Relaxed point defects in ScAl7Cu24 (Pm-3m)

Each is one defect in a periodic cell, named by the atoms that it adds and removes. Nearby atoms may have rearranged, and its site needn't be the most stable one. Unless it was free, the lattice is the bulk crystal's, which may come from another functional.

Al in place of one Sc atom (Al15Cu48Sc), relaxed in r2SCAN:
64
Lattice="-7.2832 -7.2832 0 0 7.2832 7.2832 -7.2832 0 -7.2832" pbc="T T T"
Cu -10.919 -5.459 -5.459
Cu -9.107 -3.647 -5.459
Cu -7.283 -1.862 -5.421
Cu -5.421 0 -5.421
Al -7.283 0 -3.662
Cu -9.107 -5.459 -3.647
Al -10.925 -3.642 -3.642
Al -7.283 -3.642 -3.642
Cu -9.107 -1.824 -3.636
Cu -5.459 -1.824 -3.636
Al -3.642 0 -3.642
Cu -5.459 1.824 -3.636
Cu -7.283 -5.421 -1.862
Cu -1.862 0 -1.862
Cu -9.107 -3.636 -1.824
Cu -5.459 -3.636 -1.824
Cu -10.919 -1.824 -1.824
Cu -7.283 -1.822 -1.822
Cu -3.647 -1.824 -1.824
Cu -9.106 0 -1.822
Cu -5.461 0 -1.822
Cu -7.283 1.822 -1.822
Cu -3.647 1.824 -1.824
Cu -5.459 3.636 -1.824
Cu -5.421 -5.421 0
Al -7.283 -3.662 0
Al -3.642 -3.642 0
Cu -1.862 -1.862 0
Cu -9.106 -1.822 0
Cu -5.461 -1.822 0
Al -10.945 0 0
Al -7.283 0 0
Al -3.621 0 0
Sc 0 0 0
Cu -9.106 1.822 0
Cu -5.461 1.822 0
Cu -1.862 1.862 0
Al -3.642 3.642 0
Al -7.283 3.662 0
Cu -5.421 5.421 0
Cu -5.459 -3.636 1.824
Cu -7.283 -1.822 1.822
Cu -3.647 -1.824 1.824
Cu -9.106 0 1.822
Cu -5.461 0 1.822
Cu -7.283 1.822 1.822
Cu -3.647 1.824 1.824
Cu -5.459 3.636 1.824
Cu -1.824 3.647 1.824
Cu -3.636 5.459 1.824
Cu -1.862 0 1.862
Cu 0 1.862 1.862
Cu -5.459 -1.824 3.636
Al -3.642 0 3.642
Cu -5.459 1.824 3.636
Cu -1.824 1.824 3.647
Al -3.642 3.642 3.642
Al 0 3.642 3.642
Cu -1.824 5.459 3.636
Al -7.283 0 3.662
Cu -5.421 0 5.421
Cu 0 5.421 5.421
Cu -3.636 1.824 5.459
Cu -1.824 3.636 5.459

One Sc vacancy (Al14Cu48Sc), relaxed in r2SCAN:
63
Lattice="-7.2832 -7.2832 0 0 7.2832 7.2832 -7.2832 0 -7.2832" pbc="T T T"
Cu -10.91 -5.451 -5.452
Cu -9.105 -3.631 -5.46
Cu -14.561 -5.42 -5.42
Al -7.287 0.002 -3.669
Cu -9.105 -5.459 -3.631
Al -14.563 -3.639 -3.64
Al -10.92 -3.639 -3.64
Al -7.28 -3.639 -3.64
Cu -9.105 -1.82 -3.649
Cu -5.452 -1.819 -3.625
Al -3.632 0.002 -3.625
Cu -5.452 1.823 -3.625
Cu -14.56 -1.859 -1.86
Cu -12.689 0.002 -1.869
Cu -9.106 -3.648 -1.821
Cu -5.452 -3.624 -1.819
Cu -10.91 -1.828 -1.829
Cu -7.279 -1.822 -1.823
Cu -3.648 -1.79 -1.791
Cu -9.099 0.002 -1.826
Cu -5.449 0.002 -1.8
Cu -1.885 0.002 -1.812
Cu -7.279 1.827 -1.823
Cu -3.648 1.795 -1.791
Cu -5.452 3.628 -1.82
Al -7.287 -3.668 0.001
Al -3.632 -3.624 0.001
Cu -12.689 -1.868 0.001
Cu -9.099 -1.825 0.001
Cu -5.449 -1.799 0.001
Cu -1.885 -1.811 0.001
Sc -14.531 0.002 0.001
Al -10.937 0.002 0.001
Al -7.277 0.002 0.001
Cu -9.099 1.829 0.001
Cu -5.449 1.803 0.001
Cu -1.885 1.816 0.001
Cu -12.689 1.873 0.001
Al -3.632 3.628 0.001
Al -7.287 3.673 0.001
Cu -5.452 -3.624 1.822
Cu -7.279 -1.822 1.826
Cu -3.648 -1.79 1.794
Cu -9.099 0.002 1.828
Cu -5.449 0.002 1.803
Cu -1.885 0.002 1.815
Cu -7.279 1.827 1.826
Cu -3.648 1.795 1.794
Cu -5.452 3.628 1.822
Cu -1.822 3.635 1.824
Cu -3.627 5.455 1.832
Cu -12.689 0.002 1.872
Cu -7.277 5.424 1.863
Cu -5.452 -1.819 3.628
Al -3.632 0.002 3.628
Cu -5.452 1.823 3.628
Cu -1.822 1.824 3.634
Al -3.637 3.644 3.643
Al -7.287 0.002 3.672
Cu -1.822 5.463 3.652
Cu -7.277 1.863 5.423
Cu -3.627 1.832 5.454
Cu -1.822 3.653 5.462
